Relaxed structures: amorphous Al50Si50 oxynitride with 48% N

A learned potential made each cell by melting and quenching, and DFT then relaxed it at 0 K.

A cell of the glass, with its volume free (Al22N28O31Si20), relaxed in r2SCAN+rVV10:
101
Lattice="10.2681 0 0 0 10.2681 0 0 0 10.2681" pbc="T T T"
N 0.243 4.945 0.239
Si 9.673 8.094 0.235
O 7.839 3.763 0.276
O 0.489 9.418 0.391
N 4.528 1.283 0.759
Al 2.126 5 0.807
Al 0.123 0.888 0.865
Si 3.056 2.107 0.936
Si 6.431 4.421 0.856
N 3.184 6.588 0.863
O 0.093 2.6 1.335
Al 6.721 7.673 1.33
O 6.726 5.931 1.403
N 7.116 0.94 1.585
N 9.887 7.241 1.72
Si 10.122 5.585 1.806
Si 5.629 1.671 2.043
N 5.752 3.414 2.055
O 9.639 0.192 2.356
N 2.645 2.399 2.545
O 8.896 4.815 2.517
Si 3.67 6.944 2.458
N 1.301 4.918 2.62
O 7.683 8.67 2.644
Si 8.037 0.106 2.713
O 5.073 7.783 2.653
Al 0.948 3.023 2.812
O 3.921 5.323 3.08
Al 9.203 7.833 3.296
N 5.097 0.923 3.55
Al 5.447 4.378 3.559
N 2.539 7.219 3.739
Al 3.256 1.168 3.761
Si 8.026 5.271 3.829
O 2.056 10.206 3.814
Si 2.385 5.495 3.9
O 6.459 5.948 3.923
O 0.025 2.093 3.95
Al 0.408 0.295 4.147
N 7.847 0.679 4.378
N 7.554 3.796 4.395
O 8.854 6.521 4.407
Al 5.718 7.504 4.351
O 9.791 8.987 4.388
Si 6.168 0.32 4.749
Al 8.769 2.444 4.917
O 6.434 8.951 4.933
N 5.076 3.755 5.234
N 2.458 4.744 5.399
Al 2.943 8.058 5.361
O 3.22 1.889 5.602
O 4.548 7.084 5.655
Al 8.762 9.58 5.765
O 10.186 0.464 5.905
Si 3.583 3.556 5.936
O 9.693 3.637 5.868
Si 6.656 3.83 5.85
O 3.368 9.586 6.057
N 5.626 0.748 6.348
O 7.41 2.454 6.426
Si 3.958 0.686 6.579
O 1.846 7.387 6.595
O 9.152 8.026 6.79
N 6.777 5.145 6.958
Al 2.317 5.666 7.093
Al 5.334 6.487 7.195
O 8.287 0.299 7.339
Si 0.029 3.66 7.324
Al 7.963 6.716 7.313
Si 6.839 1.158 7.509
Al 0.511 8.088 7.533
Al 10.103 0.867 7.618
N 3.493 3.747 7.625
N 6.527 7.724 7.719
N 0.888 2.314 7.809
N 0.728 5.15 7.769
O 3.66 1.08 8.155
O 0.911 9.763 8.17
O 9.053 3.531 8.442
N 3.804 6.215 8.446
Al 2.437 2.442 8.644
O 6.818 2.289 8.738
Al 7.334 4.189 8.67
O 8.504 5.859 8.78
Si 4.148 4.496 9.031
N 6.275 10.242 8.994
Si 10.141 5.795 9.054
Si 6.726 8.588 9.108
N 0.3 7.406 9.219
N 3.257 9.002 9.547
Al 4.508 0.187 9.563
N 5.698 4.559 9.595
Si 1.776 9.792 9.623
O 9.173 1.292 9.843
Si 3.853 7.422 9.787
Al 7.381 1.122 10.052
N 1.912 1.139 10.225
Al 9.481 3.222 10.199
N 2.999 3.637 10.16
O 5.477 7.911 10.197
N 7.993 8.393 10.262

A cell of the glass, with its volume free (Al20N28O30Si21), relaxed in r2SCAN+rVV10:
99
Lattice="10.3558 0 0 0 10.3558 0 0 0 10.3558" pbc="T T T"
Si 5.34 6.47 0.308
Si 9.039 3.31 0.41
Al 4.349 1.283 0.602
N 9.971 1.816 0.671
O 2.754 3.812 0.655
O 9.282 8.02 0.657
Al 2.106 5.652 0.905
N 5.065 8.043 0.922
O 5.892 0.464 0.992
Al 3.351 8.724 1.021
Si 6.282 9.218 1.036
N 1.867 7.575 1.191
O 5.423 5.344 1.487
O 5.808 2.71 2.01
N 9.193 3.921 1.98
O 3.434 1.55 2.224
Al 2.498 3.152 2.294
Si 8.838 8.222 2.258
N 7.302 9.029 2.406
Al 6.603 1.263 2.504
Si 5.69 4.177 2.543
O 1.692 4.862 2.462
Al 9.71 2.14 2.562
O 2.916 9.385 2.709
Al 1.378 8.37 2.821
N 8.71 6.676 2.865
Si 8.525 5.019 3.08
N 10.027 9.045 3.142
N 8.157 1.608 3.346
O 4.153 3.969 3.295
Si 3.696 0.343 3.41
N 5.363 0.112 3.496
N 1.072 2.468 3.517
O 6.929 4.627 3.492
Al 0.835 4.322 3.899
Si 6.542 9.317 3.952
O 1.249 7.171 4.123
O 3.867 6.455 4.299
Al 9.83 6.909 4.341
N 9.592 4.988 4.504
Si 3.782 4.855 4.608
N 2.871 0.553 4.907
Al 9.46 9.605 4.892
Si 1.366 1.555 5.033
N 6.253 8.024 5.044
Al 7.614 1.692 5.071
N 2.184 4.727 5.114
N 7.586 10.136 5.234
O 0.091 0.605 5.308
Al 2.335 6.791 5.419
O 5.095 4.871 5.603
Al 4.955 6.968 5.641
O 5.874 2.15 5.652
N 9.565 7.963 5.777
O 3.347 8.231 5.786
O 8.015 3.229 6.011
Al 9.027 4.651 6.234
Si 3.457 9.808 6.174
Al 6.299 3.743 6.294
Si 6.585 9.139 6.33
N 1.535 2.606 6.376
N 5.077 9.88 6.69
Si 1.782 4.467 6.823
N 7.802 5.949 6.983
Al 5.326 1.243 7.09
N 2.596 6.051 7.113
Si 8.723 7.486 7.118
N 0.169 4.864 7.247
O 2.385 10.114 7.421
O 5.135 6.755 7.51
O 3.836 1.8 7.699
N 7.576 8.7 7.663
Si 2.288 2.148 7.778
N 6.049 4.122 8.114
Si 6.531 5.774 8.133
N 6.615 1.362 8.336
O 2.519 3.772 8.283
Si 3.556 6.702 8.299
O 9.3 0.507 8.719
N 9.575 7.146 8.652
Al 7.677 10.321 8.681
Si 10.203 5.502 8.765
O 2.928 8.104 8.859
O 1.442 1.539 9.026
Si 2.502 9.695 9.009
Si 6.401 2.786 9.171
Al 3.739 4.017 9.574
O 9.404 4.354 9.577
Al 8.073 7.698 9.641
Si 0.127 0.843 9.716
N 6.748 6.431 9.691
O 0.909 9.573 9.693
O 1.027 5.94 9.842
N 3.938 5.863 9.773
O 4.878 2.7 9.966
O 7.293 9.249 10.102
Al 0.531 7.764 10.167
O 7.491 2.976 10.341
N 3.422 10.25 10.269

A cell of the glass, with its volume free (Al20N28O30Si21), relaxed in r2SCAN+rVV10:
99
Lattice="10.3981 0 0 0 10.3981 0 0 0 10.3981" pbc="T T T"
Si 6.342 7.984 0.046
Al 1.235 4.91 0.079
N 7.468 6.647 0.085
N 0.199 0.652 0.198
N 4.484 2.046 0.191
N 1.531 2.98 0.178
O 5.343 4.933 0.157
Si 6.973 4.943 0.251
Si 0.947 9.462 0.379
N 7.512 1.272 0.818
Si 0.773 1.981 1.369
O 1.328 6.06 1.445
O 8.616 9.399 1.361
O 5.971 8.827 1.516
N 7.384 4.208 1.734
Al 3.714 1.682 1.901
O 3.61 7.556 1.851
O 1.267 8.744 1.918
Al 8.269 2.578 1.967
Al 6.787 0.018 2.098
N 1.983 1.014 2.168
N 10.056 2.914 2.177
Si 2.111 7.196 2.233
O 5.344 1.066 2.676
Al 5.089 7.763 2.728
Si 8.953 9.186 2.909
O 9.295 7.597 3.042
Si 1.41 10.107 3.057
Si 6.935 4.901 3.191
N 3.738 2.867 3.316
N 6.163 6.409 3.28
O 10.22 10.152 3.349
O 8.002 1.967 3.647
Al 10.09 3.921 3.718
N 7.541 9.741 3.67
Si 5.249 2.304 3.835
O 2.169 7.04 3.833
O 6.126 3.652 3.992
O 1.439 4.428 4.025
N 8.433 5.086 4.142
O 2.352 9.601 4.192
Si 8.974 6.748 4.422
Si 2.769 3.513 4.512
N 4.891 8.268 4.637
Si 6.231 7.037 4.919
Si 8.656 1.895 5.123
O 10.35 6.486 5.113
Al 2.991 8.232 5.091
O 5.261 1.394 5.237
Al 1.555 5.904 5.15
N 9.922 2.98 5.269
O 3.521 4.814 5.286
N 7.836 7.707 5.313
Si 7.753 9.473 5.357
Al 4.997 9.936 5.589
N 2.188 2.468 5.702
N 8.984 0.317 5.811
Al 7.743 4.562 5.918
N 6.191 5.637 5.893
O 7.52 2.712 6.124
O 2.409 7.023 6.221
Si 0.744 3.105 6.439
Si 4.776 4.935 6.404
O 3.424 10.002 6.359
N 6.539 9.821 6.494
Al 2.532 1.066 6.774
Al 6.004 2.119 6.786
O 4.979 3.468 7
N 1.044 4.762 7.016
Si 9.79 0.425 7.309
O 8.688 4.974 7.258
O 0.539 9.645 7.538
N 0.37 1.812 7.583
O 4.253 5.858 7.638
O 10.17 7.123 7.621
Al 2.444 6.012 7.784
Si 10.054 5.471 7.874
Al 6.828 10.166 8.218
Si 0.691 8.217 8.37
O 8.627 0.288 8.487
N 5.953 1.4 8.487
N 2.921 1.675 8.5
N 2.287 7.71 8.64
O 4.456 9.847 8.907
Si 4.374 1.051 9.139
Al 1.159 1.702 9.24
Si 3.505 8.585 9.419
N 2.783 5 9.451
Al 4.391 5.854 9.484
O 7.325 3.756 9.581
N 10.14 5.416 9.58
O 7.129 9.197 9.647
Al 3.193 3.242 9.742
N 4.816 7.576 9.819
N 10.294 8.452 9.908
Al 6.451 2.323 10.084
Al 9.276 6.895 10.188
Al 8.703 0.033 10.329
O 2.508 9.596 10.326
